Relaxed structures: P-3m1 SrMg2Sb2(0001) on P-62m SrP(10-10)

8 cells of SrMg2Sb2(0001) on 3 of SrP(10-10), with [1-100] along [1-210]; the film is strained by −1.3% and −4.1% in the plane and +1.8% along its normal. The learned potential PET-MAD placed the film on the substrate, for up to three pairs of terminations. DFT then relaxed up to 6 Å on each side of the interface, with the rest of the substrate held and the rest of the film rigid, and the same atoms of each slab alone.

The interface (48 Mg, 72 P, 48 Sb and 96 Sr atoms), relaxed in r2SCAN+rVV10:
264
Lattice="0 8.0547 0 -18.0806 0 0 0 0 64" pbc="T T F"
Sr -15.066 5.834 7.095
Sr -9.039 5.834 7.095
Sr -3.013 5.834 7.095
P -16.964 8.027 7.286
P -13.172 8.034 7.285
P -10.937 8.027 7.286
P -7.145 8.034 7.285
P -4.91 8.027 7.286
P -1.118 8.034 7.285
Sr -12.053 2.644 7.382
Sr -6.026 2.644 7.382
Sr 0.001 2.644 7.382
P -16.201 4.026 9.411
P -13.933 4.023 9.409
P -10.174 4.026 9.411
P -7.906 4.023 9.409
P -4.148 4.026 9.411
P -1.88 4.023 9.409
Sr -15.067 1.116 9.487
Sr -9.04 1.116 9.487
Sr -3.014 1.116 9.487
Sr -12.056 6.464 9.565
Sr -6.029 6.464 9.565
Sr -0.002 6.464 9.565
Sr -12.054 2.801 11.629
Sr -6.027 2.801 11.629
Sr 0 2.801 11.629
P -16.927 0 11.829
P -13.207 0 11.829
P -10.9 0 11.829
P -7.181 0 11.829
P -4.873 0 11.829
P -1.154 0 11.829
Sr -15.067 5.479 12.019
Sr -9.04 5.479 12.019
Sr -3.013 5.479 12.019
Sr -15.067 1.452 13.965
Sr -9.04 1.452 13.965
Sr -3.013 1.452 13.965
P -16.927 4.027 14.154
P -13.207 4.027 14.154
P -10.9 4.027 14.154
P -7.181 4.027 14.154
P -4.873 4.027 14.154
P -1.154 4.027 14.154
Sr -12.054 6.828 14.355
Sr -6.027 6.828 14.355
Sr 0 6.828 14.355
P -16.189 0 16.48
P -13.945 0 16.48
P -10.162 0 16.48
P -7.919 0 16.48
P -4.135 0 16.48
P -1.892 0 16.48
Sr -12.054 2.453 16.48
Sr -6.027 2.453 16.48
Sr 0 2.453 16.48
Sr -15.067 5.151 16.48
Sr -9.04 5.151 16.48
Sr -3.013 5.151 16.48
Sr -12.054 6.828 18.604
Sr -6.027 6.828 18.604
Sr 0 6.828 18.604
P -16.927 4.027 18.805
P -13.207 4.027 18.805
P -10.9 4.027 18.805
P -7.181 4.027 18.805
P -4.873 4.027 18.805
P -1.154 4.027 18.805
Sr -15.067 1.452 18.995
Sr -9.04 1.452 18.995
Sr -3.013 1.452 18.995
Sr -15.067 5.479 20.94
Sr -9.04 5.479 20.94
Sr -3.013 5.479 20.94
P -16.927 0 21.13
P -13.207 0 21.13
P -10.9 0 21.13
P -7.181 0 21.13
P -4.873 0 21.13
P -1.154 0 21.13
Sr -12.054 2.801 21.331
Sr -6.027 2.801 21.331
Sr 0 2.801 21.331
Sr -15.067 1.123 23.455
Sr -9.04 1.123 23.455
Sr -3.013 1.123 23.455
P -16.189 4.027 23.455
P -13.945 4.027 23.455
P -10.162 4.027 23.455
P -7.919 4.027 23.455
P -4.135 4.027 23.455
P -1.892 4.027 23.455
Sr -12.054 6.481 23.455
Sr -6.027 6.481 23.455
Sr 0 6.481 23.455
Sr -12.054 2.801 25.58
Sr -6.027 2.801 25.58
Sr 0 2.801 25.58
P -16.927 0 25.78
P -13.207 0 25.78
P -10.9 0 25.78
P -7.181 0 25.78
P -4.873 0 25.78
P -1.154 0 25.78
Sr -15.067 5.479 25.97
Sr -9.04 5.479 25.97
Sr -3.013 5.479 25.97
Sr -15.067 1.452 27.916
Sr -9.04 1.452 27.916
Sr -3.013 1.452 27.916
P -16.927 4.027 28.106
P -13.207 4.027 28.106
P -10.9 4.027 28.106
P -7.181 4.027 28.106
P -4.873 4.027 28.106
P -1.154 4.027 28.106
Sr -12.056 6.826 28.327
Sr -6.025 6.826 28.327
Sr 0 6.821 28.345
Sr 0 2.417 30.343
Sr -9.04 5.189 30.344
Sr -12.008 2.422 30.363
Sr -6.073 2.423 30.364
Sr -15.018 5.187 30.441
Sr -3.062 5.188 30.441
P -16.154 0.026 30.527
P -13.899 0.013 30.541
P -4.181 0.014 30.541
P -1.927 0.026 30.527
P -10.167 8.05 30.482
P -7.914 8.05 30.482
P -16.933 4.082 32.512
P -1.146 4.082 32.513
P -10.762 4.02 32.552
P -7.32 4.02 32.553
Sr 0 6.792 32.582
P -13.022 3.967 32.683
P -5.059 3.968 32.684
Sr -11.973 6.711 32.696
Sr -6.109 6.712 32.697
Sr -9.042 1.55 32.894
Sr -15.029 1.773 32.89
Sr -3.05 1.774 32.89
Mg -9.042 4.411 34.617
Mg -0.003 4 34.839
Mg -13.459 4.194 35.159
Mg -4.63 4.193 35.161
Sb -9.045 7.131 35.466
Mg -11.336 0.565 35.745
Mg -6.754 0.564 35.747
Mg -15.887 0.273 35.934
Mg -2.205 0.273 35.936
Sb -13.528 7 35.884
Sb -4.562 6.998 35.891
Sb -0.006 6.772 36.015
Sb -15.801 2.955 36.213
Sb -2.287 2.955 36.214
Sb -11.17 3.148 36.35
Sb -6.919 3.147 36.352
Sr -15.801 5.605 38.218
Sr -2.289 5.604 38.219
Sr -11.283 5.741 38.191
Sr -6.808 5.74 38.193
Sr -13.525 1.744 38.29
Sr -4.564 1.744 38.291
Sr -0.004 1.737 38.315
Sr -9.045 1.759 38.337
Sb -15.825 0.338 40.312
Sb -11.305 0.338 40.312
Sb -6.785 0.338 40.312
Sb -2.265 0.338 40.312
Sb -13.565 4.365 40.312
Sb -9.045 4.365 40.312
Sb -4.525 4.365 40.312
Sb -0.005 4.365 40.312
Mg -15.826 3.001 41.251
Mg -11.306 3.001 41.251
Mg -6.785 3.001 41.251
Mg -2.265 3.001 41.251
Mg -13.566 7.028 41.251
Mg -9.045 7.028 41.251
Mg -4.525 7.028 41.251
Mg -0.005 7.028 41.251
Mg -15.825 0.359 43.227
Mg -11.305 0.359 43.227
Mg -6.785 0.359 43.227
Mg -2.265 0.359 43.227
Mg -13.565 4.386 43.227
Mg -9.045 4.386 43.227
Mg -4.525 4.386 43.227
Mg -0.005 4.386 43.227
Sb -15.825 3.021 44.165
Sb -11.305 3.021 44.165
Sb -6.785 3.021 44.165
Sb -2.265 3.021 44.165
Sb -13.565 7.049 44.165
Sb -9.045 7.049 44.165
Sb -4.525 7.049 44.165
Sb -0.005 7.049 44.165
Sr -13.565 1.68 46.219
Sr -9.045 1.68 46.219
Sr -4.525 1.68 46.219
Sr -0.005 1.68 46.219
Sr -15.825 5.707 46.219
Sr -11.305 5.707 46.219
Sr -6.785 5.707 46.219
Sr -2.265 5.707 46.219
Sb -15.825 0.338 48.273
Sb -11.305 0.338 48.273
Sb -6.785 0.338 48.273
Sb -2.265 0.338 48.273
Sb -13.565 4.365 48.273
Sb -9.045 4.365 48.273
Sb -4.525 4.365 48.273
Sb -0.005 4.365 48.273
Mg -15.826 3.001 49.212
Mg -11.306 3.001 49.212
Mg -6.785 3.001 49.212
Mg -2.265 3.001 49.212
Mg -13.566 7.028 49.212
Mg -9.045 7.028 49.212
Mg -4.525 7.028 49.212
Mg -0.005 7.028 49.212
Mg -15.825 0.359 51.188
Mg -11.305 0.359 51.188
Mg -6.785 0.359 51.188
Mg -2.265 0.359 51.188
Mg -13.565 4.386 51.188
Mg -9.045 4.386 51.188
Mg -4.525 4.386 51.188
Mg -0.005 4.386 51.188
Sb -15.825 3.021 52.126
Sb -11.305 3.021 52.126
Sb -6.785 3.021 52.126
Sb -2.265 3.021 52.126
Sb -13.565 7.049 52.126
Sb -9.045 7.049 52.126
Sb -4.525 7.049 52.126
Sb -0.005 7.049 52.126
Sr -13.564 1.666 54.167
Sr -9.043 1.666 54.167
Sr -4.523 1.666 54.167
Sr -0.003 1.666 54.167
Sr -15.824 5.694 54.167
Sr -11.303 5.694 54.167
Sr -6.783 5.694 54.167
Sr -2.263 5.694 54.167
Sb -15.827 0.319 56.306
Sb -11.307 0.319 56.306
Sb -6.787 0.319 56.306
Sb -2.267 0.319 56.306
Sb -13.567 4.347 56.306
Sb -9.047 4.347 56.306
Sb -4.527 4.347 56.306
Sb -0.006 4.347 56.306
Mg -15.828 2.98 56.961
Mg -11.308 2.98 56.961
Mg -6.788 2.98 56.961
Mg -2.268 2.98 56.961
Mg -13.568 7.007 56.961
Mg -9.048 7.007 56.961
Mg -4.528 7.007 56.961
Mg -0.008 7.007 56.961

The strained slab of P-3m1 SrMg2Sb2(0001) alone (48 Mg, 48 Sb and 24 Sr atoms), relaxed in r2SCAN+rVV10:
120
Lattice="0 8.0547 0 -18.0806 0 0 0 0 34.56" pbc="T T F"
Mg -15.83 0.402 6.541
Mg -11.308 0.4 6.542
Mg -6.789 0.399 6.538
Mg -2.269 0.402 6.538
Mg -13.569 4.428 6.54
Mg -9.048 4.428 6.538
Mg -4.528 4.428 6.538
Mg -0.009 4.428 6.538
Sb -15.828 3.06 7.195
Sb -11.307 3.058 7.197
Sb -6.787 3.057 7.191
Sb -2.267 3.058 7.196
Sb -13.567 7.085 7.193
Sb -9.047 7.085 7.191
Sb -4.527 7.085 7.192
Sb -0.008 7.085 7.191
Sr -13.566 1.707 9.333
Sr -9.045 1.708 9.332
Sr -4.526 1.707 9.331
Sr -0.006 1.707 9.332
Sr -15.826 5.734 9.332
Sr -11.306 5.736 9.332
Sr -6.786 5.735 9.332
Sr -2.266 5.735 9.332
Sb -15.825 0.352 11.373
Sb -11.305 0.352 11.373
Sb -6.785 0.352 11.373
Sb -2.265 0.352 11.373
Sb -13.565 4.379 11.373
Sb -9.045 4.379 11.373
Sb -4.525 4.379 11.373
Sb -0.005 4.379 11.373
Mg -15.826 3.014 12.312
Mg -11.306 3.014 12.312
Mg -6.785 3.014 12.312
Mg -2.265 3.014 12.312
Mg -13.566 7.042 12.312
Mg -9.046 7.042 12.312
Mg -4.526 7.042 12.312
Mg -0.005 7.042 12.312
Mg -15.826 0.372 14.288
Mg -11.306 0.372 14.288
Mg -6.785 0.372 14.288
Mg -2.265 0.372 14.288
Mg -13.566 4.399 14.288
Mg -9.046 4.399 14.288
Mg -4.525 4.399 14.288
Mg -0.005 4.399 14.288
Sb -15.825 3.035 15.227
Sb -11.305 3.035 15.227
Sb -6.785 3.035 15.227
Sb -2.265 3.035 15.227
Sb -13.566 7.062 15.227
Sb -9.045 7.062 15.227
Sb -4.525 7.062 15.227
Sb -0.005 7.062 15.227
Sr -13.566 1.694 17.28
Sr -9.045 1.694 17.28
Sr -4.525 1.694 17.28
Sr -0.005 1.694 17.28
Sr -15.826 5.721 17.28
Sr -11.306 5.721 17.28
Sr -6.785 5.721 17.28
Sr -2.265 5.721 17.28
Sb -15.825 0.352 19.334
Sb -11.305 0.352 19.334
Sb -6.785 0.352 19.334
Sb -2.265 0.352 19.334
Sb -13.565 4.379 19.334
Sb -9.045 4.379 19.334
Sb -4.525 4.379 19.334
Sb -0.005 4.379 19.334
Mg -15.826 3.014 20.273
Mg -11.306 3.014 20.273
Mg -6.785 3.014 20.273
Mg -2.265 3.014 20.273
Mg -13.566 7.042 20.273
Mg -9.046 7.042 20.273
Mg -4.526 7.042 20.273
Mg -0.005 7.042 20.273
Mg -15.826 0.372 22.249
Mg -11.306 0.372 22.249
Mg -6.785 0.372 22.249
Mg -2.265 0.372 22.249
Mg -13.566 4.399 22.249
Mg -9.046 4.399 22.249
Mg -4.525 4.399 22.249
Mg -0.005 4.399 22.249
Sb -15.825 3.035 23.188
Sb -11.305 3.035 23.188
Sb -6.785 3.035 23.188
Sb -2.265 3.035 23.188
Sb -13.566 7.062 23.188
Sb -9.045 7.062 23.188
Sb -4.525 7.062 23.188
Sb -0.005 7.062 23.188
Sr -13.564 1.68 25.228
Sr -9.044 1.68 25.228
Sr -4.524 1.68 25.228
Sr -0.003 1.68 25.228
Sr -15.824 5.707 25.228
Sr -11.304 5.707 25.228
Sr -6.784 5.707 25.228
Sr -2.263 5.707 25.228
Sb -15.827 0.333 27.367
Sb -11.307 0.333 27.367
Sb -6.787 0.333 27.367
Sb -2.267 0.333 27.367
Sb -13.567 4.36 27.367
Sb -9.047 4.36 27.367
Sb -4.527 4.36 27.367
Sb -0.007 4.36 27.367
Mg -15.829 2.993 28.022
Mg -11.308 2.993 28.022
Mg -6.788 2.993 28.022
Mg -2.268 2.993 28.022
Mg -13.569 7.021 28.022
Mg -9.048 7.021 28.022
Mg -4.528 7.021 28.022
Mg -0.008 7.021 28.022
